Relaxed structures from a DFT study of interstitial O at the coincidence interface of B20 CoSi(001) with O-terminated α-quartz SiO2(0001)

They can include metastable forms and reference structures, such as a clean host or a free molecule. Learned potentials proposed many of the starting structures, and made any amorphous part.

A periodic cell (Co81O85Si116), relaxed in r2SCAN with the first 53 atoms held:
282
Lattice="8.7644 0 0 -4.3822 17.5288 0 0.4487 0.4788 22.386" pbc="T T T"
Si 4.961 2.106 0.055
Si 5.24 7.024 0.192
Co 1.742 8.999 0.379
Si 0.798 11.449 0.407
Si 0.875 2.585 0.453
Si -3.545 15.672 0.505
Si 0.904 15.664 0.513
Co 1.72 0.313 0.612
Co 6.08 4.742 0.554
Co 1.71 4.808 0.555
Si 0.775 6.864 0.585
Co 6.117 9.206 0.722
Co 1.696 13.531 0.729
Co 6.09 0.322 0.773
Co -2.66 13.545 0.801
Si -0.496 4.602 1.247
Si 8.269 0.207 1.279
Si -0.508 8.976 1.32
Si 3.877 13.313 1.329
Si 3.868 0.141 1.441
Co 3.057 2.437 1.383
Si 3.843 4.599 1.356
Co -1.408 6.84 1.446
Co 3.075 6.915 1.446
Si 3.875 9.056 1.356
Co -1.292 11.284 1.366
Si -0.504 13.457 1.439
Co 7.423 2.461 1.516
Co 2.893 11.208 1.535
Co -1.381 15.606 1.588
Co 3.031 15.618 1.562
Si 5.923 9.866 20.24
Si 1.779 1.91 20.289
Si 1.935 6.838 20.293
Si 1.665 12.05 20.29
Si -2.712 14.77 20.303
Si 1.408 17.558 20.334
Si 5.902 5.007 20.362
O 5.599 11.293 20.96
O 2.257 5.487 21.055
O 2.32 0.68 21.152
O 5.605 1.396 21.216
O 0.958 2.953 21.24
O -2.026 13.551 21.185
O 5.63 6.295 21.336
O 5.339 15.816 21.296
O 1.158 16.252 21.252
O 1.503 8 21.426
O 6.083 8.739 21.401
O 1.635 10.843 21.438
O 1.351 13.187 21.415
O 6.093 3.86 21.544
Si -2.283 12.115 22.076
Co 0.839 1.569 2.685
Co 5.196 1.592 2.735
Si 1.71 3.801 2.69
Si 6.04 3.796 2.655
Co 0.84 5.945 2.709
Co 5.187 5.955 2.684
Si 1.69 8.202 2.693
Si 6.042 8.175 2.73
Co 0.757 10.287 2.695
Co 5.2 10.34 2.792
Si -2.731 12.514 2.779
Si 1.664 12.568 2.794
Co 0.809 14.727 2.84
Co 5.155 14.712 2.783
Si -2.719 16.946 2.783
Si 1.692 16.945 2.814
Si -1.327 5.953 3.526
Si 3.07 5.979 3.54
Si -1.352 10.358 3.547
Si 3.059 1.592 3.557
Si 7.449 1.595 3.572
Co -0.402 3.728 3.599
Co 3.94 3.718 3.604
Co -0.441 8.099 3.621
Co 3.943 8.119 3.639
Si 3.047 10.357 3.586
Si -1.345 14.736 3.644
Si 3.045 14.736 3.635
Co -0.456 12.483 3.674
Co 3.916 12.483 3.689
Co -0.443 16.877 3.701
Co 3.948 16.889 3.679
Co 1.752 0.278 4.93
Co 6.148 0.27 4.946
Si 5.273 2.407 4.94
Co 1.764 4.639 4.873
Co 6.136 4.632 4.86
Si 0.887 6.782 4.926
Si 5.261 6.766 4.923
Co 1.737 9.035 4.888
Co 6.106 9.024 4.901
Co -2.653 13.413 4.945
Si 0.884 2.403 4.95
Si 0.861 11.168 4.965
Si 5.248 11.175 4.994
Co 1.737 13.405 4.973
Si -3.528 15.566 5.011
Si 0.877 15.571 5.033
Si -0.488 4.599 5.731
Si 3.9 4.585 5.735
Si -0.525 8.983 5.744
Si 3.873 0.221 5.84
Si 8.259 0.217 5.833
Co 3.03 2.431 5.83
Co 7.412 2.465 5.815
Co -1.37 6.818 5.77
Co 3.026 6.832 5.793
Si 3.875 8.981 5.772
Co -1.376 11.227 5.849
Si -0.501 13.374 5.811
Si 3.87 13.361 5.827
Co 2.975 11.227 5.854
Co -1.38 15.639 5.857
Co 3.005 15.624 5.881
Co 0.806 1.536 7.092
Co 5.234 1.532 7.064
Si 1.71 3.742 7.106
Co 0.849 5.915 7.062
Co 5.233 5.896 7.074
Si 1.708 8.133 7.135
Si 6.07 8.145 7.103
Co 0.822 10.247 7.067
Co 5.173 10.288 7.117
Co 0.834 14.697 7.139
Co 5.16 14.715 7.149
Si 6.106 3.73 7.188
Si -2.72 12.544 7.197
Si -2.702 16.931 7.214
Si 1.708 16.975 7.301
Si 1.656 12.495 7.354
Co 3.955 3.741 7.913
Si -1.288 5.984 7.923
Si 3.072 5.958 7.911
Co -0.439 8.092 7.932
Si 3.005 10.299 7.936
Si -1.356 14.682 7.869
Si 7.436 1.568 8.015
Co -0.389 3.784 7.954
Co 3.921 8.073 8.048
Si -1.233 10.424 8.036
Co 3.913 12.481 8.015
Co -0.532 12.59 8.031
Si 2.968 14.679 7.96
Si 3.204 1.596 8.079
Co 3.913 16.912 8.116
Co -0.419 16.862 8.154
Co 1.74 0.362 9.217
Co 1.758 4.663 9.234
Co 6.156 9.053 9.178
Co 6.165 4.707 9.253
Si 5.321 6.795 9.335
Co -2.735 13.385 9.334
Si 0.872 6.832 9.41
Co 1.786 8.926 9.383
Co 0.699 11.113 9.444
Si 5.253 11.127 9.448
Co 1.706 16.011 9.422
Si 0.873 2.423 9.481
Co 5.453 0.889 9.593
Co 1.911 13.348 9.588
Si -2.669 15.701 9.722
Co 3.966 15.026 9.841
Co 7.421 2.617 9.933
Si 4.003 4.67 9.911
Co -0.482 14.813 9.885
Si -0.484 9.117 9.99
Co 2.946 11.09 9.982
Co 3.144 2.536 10.12
Si -0.383 4.765 10.09
Co -1.288 6.976 10.107
Si 4.035 9.044 10.15
Co 3.012 6.684 10.23
Si 3.163 17.615 10.203
Si -0.826 12.585 10.371
Si -0.821 17.586 10.463
Si 4.077 12.944 10.576
O 6.225 3.705 11.031
Si 1.691 14.763 11.267
Si 5.575 2.213 11.419
Si 1.923 5.107 11.41
Si 1.586 10.019 11.402
O 4.029 8.068 11.574
O 3.809 17.701 11.733
O 0.213 4.928 11.839
O -1.203 12.169 11.937
O 7.137 6.784 11.958
O 0.174 14.971 11.966
O 4.069 2.565 12.069
O -1.11 17.172 12.058
O 0.115 9.946 12.19
O 4.303 12.778 12.206
O 2.543 14.708 12.665
O 6.439 1.811 12.776
O 2.504 4.514 12.803
O 2.467 9.714 12.767
Si -0.703 5.932 12.902
Si -0.585 11.157 13.037
Si -0.484 16.036 13.032
Si 7.808 0.993 13.09
Si 3.582 8.59 13.074
Si 3.64 13.723 13.335
Si 3.57 3.432 13.36
O 0.268 1.941 13.6
O 0.434 6.784 13.674
O 4.812 9.262 13.831
O 7.328 4.946 13.943
O 0.49 11.992 13.902
O 2.973 7.385 13.957
O -1.628 10.418 13.992
O 4.755 14.652 13.996
O -1.492 15.202 13.967
O 0.594 16.756 13.969
O 4.767 4.218 14.07
O 2.822 2.393 14.318
O 3.106 17.496 14.296
O 2.964 12.78 14.447
Si 1.332 2.027 14.831
Si 1.604 7.018 14.757
Si 6.013 9.634 14.828
Si 6.112 4.525 14.914
Si -2.682 14.62 14.889
Si 1.752 17.049 15.049
Si 1.596 12.204 15.061
O -2.398 13.118 15.441
O 1.406 0.583 15.521
O 6.558 8.271 15.514
O 1.832 5.677 15.612
O 6.522 3.188 15.712
O 1.199 8.243 15.73
O 1.947 10.788 15.735
O 2.091 15.687 15.839
O 0.959 3.178 15.9
O 5.819 5.746 15.934
O 5.633 0.7 16.04
O 5.519 10.647 15.984
O 1.04 13.264 16.156
O -2.938 15.54 16.175
Si 6.103 7.177 16.627
Si 1.473 9.546 16.639
Si 5.886 12.093 16.61
Si 1.413 4.525 16.671
Si -3.016 17.049 16.726
Si 6.012 2.089 16.788
Si 1.477 14.641 16.903
O 4.729 7.671 17.322
O 4.536 12.604 17.332
O 0.102 9.962 17.382
O 4.721 2.675 17.549
O 0.11 4.967 17.508
O 2.7 4.342 17.626
O 0.169 15.305 17.563
O 4.369 17.188 17.556
O -1.69 17.264 17.62
O 7.272 7.042 17.738
O 2.637 9.254 17.709
O -1.669 11.926 17.683
O 7.219 1.828 17.821
O 2.617 14.319 18.003
Si 3.829 8.441 18.417
Si -0.627 10.941 18.433
Si 3.791 3.561 18.528
Si -0.537 6.01 18.55
Si -0.665 16.357 18.473
Si 8.178 0.775 18.588
Si 3.788 13.351 18.55
O 0.707 1.545 19.129
O 0.351 17.429 19.125
O 4.742 9.506 19.223
O 0.469 11.835 19.229
O 4.746 4.627 19.322
O 0.646 6.806 19.291
O 4.906 14.181 19.344
O 3.208 7.387 19.455
O -1.429 10.002 19.477
O 3.06 12.255 19.516
O -1.509 15.444 19.495
O 3.051 2.631 19.587
O 7.302 5.199 19.605
O 2.915 17.58 19.736

A periodic cell (Co81O85Si116), relaxed in r2SCAN with the first 53 atoms held:
282
Lattice="8.7644 0 0 -4.3822 17.5288 0 0.4487 0.4788 22.386" pbc="T T T"
Si 4.961 2.106 0.055
Si 5.24 7.024 0.192
Co 1.742 8.999 0.379
Si 0.798 11.449 0.407
Si 0.875 2.585 0.453
Si -3.545 15.672 0.505
Si 0.904 15.664 0.513
Co 1.72 0.313 0.612
Co 6.08 4.742 0.554
Co 1.71 4.808 0.555
Si 0.775 6.864 0.585
Co 6.117 9.206 0.722
Co 1.696 13.531 0.729
Co 6.09 0.322 0.773
Co -2.66 13.545 0.801
Si -0.496 4.602 1.247
Si 8.269 0.207 1.279
Si -0.508 8.976 1.32
Si 3.877 13.313 1.329
Si 3.868 0.141 1.441
Co 3.057 2.437 1.383
Si 3.843 4.599 1.356
Co -1.408 6.84 1.446
Co 3.075 6.915 1.446
Si 3.875 9.056 1.356
Co -1.292 11.284 1.366
Si -0.504 13.457 1.439
Co 7.423 2.461 1.516
Co 2.893 11.208 1.535
Co -1.381 15.606 1.588
Co 3.031 15.618 1.562
Si 5.923 9.866 20.24
Si 1.779 1.91 20.289
Si 1.935 6.838 20.293
Si 1.665 12.05 20.29
Si -2.712 14.77 20.303
Si 1.408 17.558 20.334
Si 5.902 5.007 20.362
O 5.599 11.293 20.96
O 2.257 5.487 21.055
O 2.32 0.68 21.152
O 5.605 1.396 21.216
O 0.958 2.953 21.24
O -2.026 13.551 21.185
O 5.63 6.295 21.336
O 5.339 15.816 21.296
O 1.158 16.252 21.252
O 1.503 8 21.426
O 6.083 8.739 21.401
O 1.635 10.843 21.438
O 1.351 13.187 21.415
O 6.093 3.86 21.544
Si -2.283 12.115 22.076
Co 0.832 1.571 2.69
Co 5.185 1.593 2.742
Si 1.704 3.801 2.693
Si 6.031 3.795 2.656
Co 0.836 5.945 2.711
Co 5.181 5.955 2.685
Si 1.687 8.203 2.689
Si 6.038 8.175 2.726
Co 0.755 10.29 2.692
Co 5.197 10.345 2.786
Si -2.734 12.519 2.776
Si 1.661 12.572 2.791
Co 0.802 14.731 2.84
Co 5.151 14.716 2.782
Si 1.685 16.948 2.815
Si -2.724 16.951 2.784
Si -1.335 5.954 3.525
Si 3.062 5.98 3.543
Si -1.354 10.363 3.54
Si 3.046 1.599 3.564
Si 7.435 1.599 3.575
Co -0.413 3.732 3.599
Co 3.927 3.721 3.609
Co -0.444 8.102 3.614
Co 3.938 8.123 3.633
Si 3.044 10.362 3.582
Si -1.352 14.745 3.644
Si 3.039 14.742 3.634
Co -0.461 12.49 3.67
Co 3.911 12.49 3.682
Co -0.455 16.889 3.702
Co 3.939 16.898 3.675
Co 1.727 0.293 4.939
Co 1.753 4.641 4.881
Co 6.119 4.633 4.862
Si 0.88 6.785 4.921
Si 5.251 6.772 4.915
Co 1.73 9.039 4.878
Co 6.104 9.033 4.888
Co -2.662 13.423 4.939
Co 6.117 0.279 4.95
Si 0.863 2.415 4.961
Si 5.245 2.412 4.952
Si 0.854 11.173 4.957
Si 5.244 11.184 4.981
Co 1.725 13.413 4.967
Si -3.542 15.576 5.008
Si 0.859 15.577 5.03
Si -0.51 4.604 5.729
Si -0.529 8.992 5.734
Si 3.843 0.237 5.845
Si 8.235 0.228 5.823
Co 7.381 2.471 5.815
Si 3.882 4.586 5.754
Co -1.379 6.831 5.758
Co 3.015 6.837 5.796
Si 3.87 8.989 5.757
Co -1.382 11.237 5.842
Co 2.967 11.238 5.84
Si -0.512 13.385 5.802
Si 3.862 13.371 5.815
Co 3.004 2.45 5.852
Co 2.987 15.632 5.873
Co -1.398 15.658 5.858
Co 5.176 1.537 7.091
Co 0.753 1.559 7.114
Si 1.683 3.759 7.136
Co 0.824 5.919 7.054
Co 5.203 5.921 7.055
Si 1.696 8.14 7.12
Si 6.067 8.166 7.082
Co 0.815 10.254 7.056
Co 5.168 10.305 7.099
Co 0.816 14.703 7.136
Co 5.147 14.729 7.143
Si 6.069 3.74 7.194
Si -2.729 12.556 7.184
Si -2.733 16.947 7.222
Si 1.645 12.499 7.345
Si 1.653 16.966 7.287
Si 3.076 5.974 7.938
Si 7.456 6.008 7.908
Co -0.445 8.102 7.929
Si 2.996 10.308 7.916
Si -1.376 14.69 7.855
Si 2.958 14.678 7.941
Si 7.371 1.544 7.99
Co -0.445 3.79 7.96
Co 3.931 3.758 7.976
Co 3.923 8.118 8.006
Si -1.233 10.439 8.026
Co 3.904 12.494 7.998
Co -0.543 12.611 8.023
Si 3.132 1.631 8.109
Co 3.87 16.921 8.091
Co -0.474 16.872 8.199
Co 1.668 0.386 9.235
Co 1.706 4.7 9.222
Co 6.152 4.754 9.226
Co 6.155 9.078 9.155
Si 5.319 6.831 9.302
Co -2.751 13.387 9.325
Si 0.845 6.816 9.404
Co 1.764 8.929 9.367
Co 0.682 11.123 9.435
Si 5.252 11.152 9.425
Co 1.687 15.97 9.396
Si 0.71 2.423 9.505
Co 5.457 0.837 9.591
Co 1.912 13.359 9.574
Si -2.65 15.705 9.707
Co 3.975 15.039 9.814
Co 7.155 2.683 9.851
Co -0.476 14.726 9.863
Si 4.059 4.658 10.037
Si -0.497 9.137 9.993
Co 2.929 11.11 9.953
Si -0.486 4.772 10.127
Co 3.067 6.836 10.134
Co -1.301 7.001 10.128
Si 4.043 9.112 10.119
Co 2.912 2.59 10.228
Si 3.16 17.516 10.199
Si -0.87 12.546 10.369
Si -0.882 17.695 10.478
Si 4.063 12.955 10.563
Si 1.675 14.761 11.255
Si 5.683 2.066 11.408
O 3.31 5.456 11.431
Si 1.575 10.031 11.377
Si 1.917 4.41 11.495
O 4.067 8.183 11.556
O 3.806 17.646 11.722
O 0.244 4.843 11.852
O -1.235 12.136 11.94
O 0.15 14.977 11.938
O 4.225 2.595 12.05
O 7.209 6.745 11.967
O -1.147 17.177 12.048
O 0.092 9.915 12.155
O 4.296 12.795 12.192
O 2.525 14.715 12.654
O 6.541 1.839 12.8
O 2.447 9.759 12.755
Si -0.685 5.843 12.918
O 2.247 3.951 13.034
Si -0.609 11.114 13.027
Si -0.507 16.036 13.007
Si 7.878 0.939 13.093
Si 3.555 8.625 13.057
Si 3.623 13.729 13.324
Si 3.596 3.159 13.466
O 0.381 1.823 13.582
O 0.393 6.663 13.776
O 7.23 4.842 13.855
O 2.915 7.384 13.868
O 4.753 9.258 13.893
O 0.467 11.937 13.902
O 0.594 16.754 13.923
O -1.655 10.363 13.966
O 4.738 14.647 14.004
O -1.507 15.204 13.954
O 4.673 4.093 14.189
O 3.109 17.454 14.284
O 2.998 1.968 14.373
O 2.936 12.777 14.42
Si 1.426 1.911 14.835
Si 1.61 7.012 14.764
Si 6 9.602 14.838
Si 6.078 4.457 14.918
Si -2.685 14.592 14.879
Si 1.581 12.187 15.046
Si 1.741 17.024 15.021
O -2.399 13.081 15.406
O 6.553 8.234 15.501
O 1.259 0.541 15.638
O 6.555 3.155 15.736
O 1.917 5.737 15.686
O 1.195 8.272 15.682
O 1.967 10.796 15.748
O 1.136 3.197 15.77
O 2.066 15.662 15.815
O 5.818 5.712 15.901
O 5.622 0.676 16.008
O 5.551 10.616 16.009
O 1.016 13.249 16.134
O -2.919 15.479 16.193
Si 1.496 4.506 16.648
Si 6.13 7.128 16.612
Si 1.494 9.54 16.63
Si 5.908 12.075 16.604
Si 6.047 2.032 16.789
Si -3.021 16.966 16.79
Si 1.477 14.612 16.889
O 4.565 12.583 17.336
O 4.786 7.621 17.364
O 0.134 9.945 17.401
O 0.179 4.87 17.516
O 4.795 2.618 17.61
O 2.778 4.292 17.596
O 0.186 15.266 17.586
O -1.655 17.229 17.602
O 7.341 6.961 17.667
O 2.677 9.208 17.665
O -1.634 11.926 17.663
O 4.412 17.032 17.699
O 7.285 1.716 17.763
O 2.636 14.29 17.965
Si 3.855 8.415 18.415
Si -0.613 10.933 18.431
Si 3.832 3.524 18.538
Si -0.497 5.94 18.525
Si 3.802 13.335 18.543
Si -0.642 16.333 18.478
Si 8.211 0.708 18.618
O 0.723 1.532 19.12
O 0.374 17.418 19.11
O 4.745 9.502 19.221
O 0.47 11.836 19.231
O 4.75 4.621 19.328
O 0.66 6.77 19.274
O 4.91 14.175 19.342
O 3.212 7.387 19.463
O -1.432 10.003 19.47
O 3.061 12.252 19.514
O -1.502 15.444 19.505
O 3.061 2.622 19.596
O 7.302 5.179 19.586
O 2.928 17.585 19.784

A periodic cell (Co81O85Si116), relaxed in r2SCAN with the first 53 atoms held:
282
Lattice="8.7644 0 0 -4.3822 17.5288 0 0.4487 0.4788 22.386" pbc="T T T"
Si 4.961 2.106 0.055
Si 5.24 7.024 0.192
Co 1.742 8.999 0.379
Si 0.798 11.449 0.407
Si 0.875 2.585 0.453
Si -3.545 15.672 0.505
Si 0.904 15.664 0.513
Co 1.72 0.313 0.612
Co 6.08 4.742 0.554
Co 1.71 4.808 0.555
Si 0.775 6.864 0.585
Co 6.117 9.206 0.722
Co 1.696 13.531 0.729
Co 6.09 0.322 0.773
Co -2.66 13.545 0.801
Si -0.496 4.602 1.247
Si 8.269 0.207 1.279
Si -0.508 8.976 1.32
Si 3.877 13.313 1.329
Si 3.868 0.141 1.441
Co 3.057 2.437 1.383
Si 3.843 4.599 1.356
Co -1.408 6.84 1.446
Co 3.075 6.915 1.446
Si 3.875 9.056 1.356
Co -1.292 11.284 1.366
Si -0.504 13.457 1.439
Co 7.423 2.461 1.516
Co 2.893 11.208 1.535
Co -1.381 15.606 1.588
Co 3.031 15.618 1.562
Si 5.923 9.866 20.24
Si 1.779 1.91 20.289
Si 1.935 6.838 20.293
Si 1.665 12.05 20.29
Si -2.712 14.77 20.303
Si 1.408 17.558 20.334
Si 5.902 5.007 20.362
O 5.599 11.293 20.96
O 2.257 5.487 21.055
O 2.32 0.68 21.152
O 5.605 1.396 21.216
O 0.958 2.953 21.24
O -2.026 13.551 21.185
O 5.63 6.295 21.336
O 5.339 15.816 21.296
O 1.158 16.252 21.252
O 1.503 8 21.426
O 6.083 8.739 21.401
O 1.635 10.843 21.438
O 1.351 13.187 21.415
O 6.093 3.86 21.544
Si -2.283 12.115 22.076
Si 6.035 3.791 2.65
Co 0.841 1.564 2.683
Co 5.194 1.587 2.732
Si 1.708 3.796 2.687
Co 0.838 5.941 2.707
Co 5.183 5.952 2.681
Si 1.687 8.2 2.692
Si 6.038 8.173 2.728
Co 0.753 10.286 2.697
Co 5.196 10.338 2.794
Si -2.733 12.512 2.783
Si 1.661 12.563 2.796
Co 0.808 14.721 2.841
Co 5.157 14.707 2.784
Si -2.719 16.941 2.783
Si 1.691 16.937 2.811
Si -1.332 5.944 3.52
Si 3.063 5.973 3.538
Si -1.357 10.353 3.548
Si 3.056 1.583 3.555
Si 7.449 1.583 3.563
Co -0.403 3.72 3.591
Co 3.936 3.709 3.598
Co -0.446 8.093 3.615
Co 3.938 8.115 3.636
Si 3.043 10.352 3.588
Si -1.347 14.728 3.649
Si 3.046 14.725 3.635
Co -0.46 12.48 3.677
Co 3.915 12.475 3.695
Co -0.444 16.867 3.701
Co 3.951 16.875 3.677
Co 1.75 0.269 4.934
Co 6.153 0.258 4.939
Si 0.881 2.392 4.944
Si 5.265 2.39 4.932
Co 1.756 4.625 4.869
Co 6.13 4.617 4.851
Si 0.876 6.769 4.921
Si 5.249 6.753 4.911
Co 1.729 9.028 4.886
Co 6.088 9.018 4.9
Si 0.853 11.162 4.968
Si 5.242 11.172 5.005
Co -2.65 13.402 4.96
Co 1.74 13.392 4.976
Si -3.521 15.552 5.016
Si 0.876 15.557 5.032
Si -0.498 4.579 5.719
Si 3.888 4.566 5.726
Si -0.542 8.965 5.735
Si 3.874 0.209 5.831
Si 8.265 0.195 5.824
Co 3.028 2.418 5.827
Co 7.406 2.441 5.797
Co -1.382 6.8 5.758
Co 3.012 6.813 5.793
Si 3.867 8.97 5.772
Co -1.386 11.211 5.846
Si 3.87 13.346 5.844
Si -0.51 13.358 5.83
Co 2.972 11.215 5.866
Co -1.377 15.624 5.876
Co 3.007 15.611 5.879
Co 5.203 5.881 7.05
Co 0.782 1.525 7.091
Co 5.239 1.504 7.06
Si 1.699 3.719 7.111
Co 0.831 5.879 7.055
Si 1.679 8.104 7.123
Si 6.045 8.119 7.076
Co 0.785 10.223 7.056
Co 0.838 14.682 7.133
Co 5.162 14.704 7.141
Si 6.099 3.711 7.155
Co 5.17 10.293 7.151
Si -2.712 12.556 7.244
Si -2.698 16.927 7.216
Si 1.725 16.947 7.29
Si 1.652 12.475 7.361
Co -0.415 3.742 7.946
Co 3.956 3.725 7.906
Si 3.047 5.914 7.916
Si 7.463 5.959 7.908
Co -0.456 8.051 7.923
Si 2.958 10.251 7.914
Si -1.3 14.717 7.933
Si 7.419 1.516 7.982
Co 3.884 8.04 8.016
Si -1.28 10.399 8.032
Co -0.535 12.549 8.032
Si 2.962 14.661 7.96
Si 3.203 1.587 8.068
Co 3.897 12.486 8.066
Co -0.4 16.883 8.117
Co 3.936 16.872 8.152
Co 1.714 0.4 9.213
Co 1.712 4.614 9.249
Co 6.177 4.683 9.188
Co 6.12 8.958 9.152
Si 5.295 6.747 9.312
Co -2.6 13.578 9.337
Si 0.825 6.76 9.407
Co 1.737 8.87 9.389
Si 5.066 10.878 9.444
Co 0.639 11.048 9.413
Co 1.741 16.016 9.422
Si 0.793 2.429 9.517
Co 5.402 0.846 9.604
Co 1.781 13.315 9.626
Si -2.802 15.769 9.755
Co 7.207 2.616 9.862
Si 4.046 4.638 9.915
Co 2.851 11.059 9.948
Co 3.912 14.844 9.876
Si -0.526 9.076 9.967
Co -0.477 15.173 9.983
Co 3.107 2.503 10.099
Co -1.321 6.951 10.12
Si -0.497 4.693 10.156
Co 2.982 6.636 10.202
Si 3.936 8.915 10.155
Si 3.168 17.608 10.197
Si -0.464 12.846 10.376
O 5.68 12.04 10.488
Si -0.897 17.564 10.519
Si 4.099 12.799 10.71
Si 1.684 14.801 11.291
Si 5.667 2.098 11.396
Si 1.909 5.063 11.397
Si 1.563 9.979 11.412
O 4.026 8.007 11.599
O 3.808 17.686 11.733
O 0.225 4.921 11.878
O -0.916 12.415 11.92
O 4.25 2.721 12.015
O 7.142 6.765 11.976
O 0.17 15.124 11.987
O 0.115 10.04 12.216
O -1.168 17.297 12.16
O 4.122 12.709 12.348
O 2.511 14.768 12.709
O 6.521 1.873 12.793
O 2.547 4.522 12.789
O 2.451 9.659 12.767
Si -0.665 5.954 12.924
Si -0.534 11.296 13.027
Si 7.874 1.001 13.09
Si 3.602 8.577 13.085
Si -0.488 16.155 13.089
Si 3.655 3.48 13.338
Si 3.593 13.791 13.41
O 0.35 1.94 13.565
O 0.471 6.828 13.668
O 4.835 9.291 13.796
O -1.688 10.594 13.899
O 4.805 14.696 13.926
O 7.379 4.965 13.971
O 3.022 7.389 14.008
O 0.528 12.025 13.995
O -1.449 15.289 14.044
O 0.621 16.876 13.989
O 4.802 4.289 14.096
O 2.911 2.388 14.242
O 3.151 17.53 14.314
O 2.952 12.956 14.621
Si 1.422 2.049 14.789
Si 1.626 7.063 14.772
Si 6.031 9.734 14.774
Si 6.148 4.592 14.942
Si -2.681 14.682 14.895
Si 1.79 17.099 15.073
Si 1.606 12.267 15.164
O 1.492 0.618 15.503
O 6.598 8.389 15.499
O -2.393 13.191 15.464
O 1.829 5.732 15.642
O 1.211 8.311 15.708
O 1.04 3.211 15.846
O 6.536 3.264 15.762
O 2.012 10.849 15.804
O 2.078 15.709 15.836
O 5.858 5.851 15.908
O 5.51 10.722 15.94
O 5.704 0.749 16.078
O -3.009 15.592 16.175
O 0.991 13.289 16.262
Si 6.142 7.28 16.605
Si 5.876 12.147 16.608
Si 1.413 4.554 16.668
Si 1.485 9.588 16.653
Si -3.038 17.104 16.718
Si 6.015 2.155 16.821
Si 1.465 14.691 16.934
O 4.762 7.741 17.314
O 4.519 12.643 17.326
O 0.096 10.007 17.362
O 4.679 2.709 17.523
O 0.083 4.966 17.481
O 4.314 17.3 17.479
O 0.16 15.379 17.566
O 2.674 4.381 17.658
O 7.31 7.099 17.715
O 2.614 9.247 17.742
O -1.692 11.949 17.693
O -1.745 17.285 17.663
O 7.186 1.929 17.905
O 2.616 14.38 18.027
Si 3.829 8.448 18.426
Si -0.641 10.963 18.43
Si 3.771 3.582 18.535
Si -0.54 6.027 18.527
Si 3.775 13.382 18.55
Si -0.69 16.393 18.495
Si 8.152 0.826 18.589
O 0.702 1.549 19.136
O 0.324 17.465 19.146
O 4.722 9.518 19.246
O 0.455 11.841 19.242
O 4.74 4.628 19.331
O 0.654 6.796 19.28
O 4.904 14.192 19.345
O 3.216 7.373 19.449
O -1.439 10.001 19.459
O 3.048 12.273 19.501
O -1.503 15.445 19.506
O 3.047 2.632 19.585
O 7.284 5.225 19.577
O 2.906 17.575 19.713
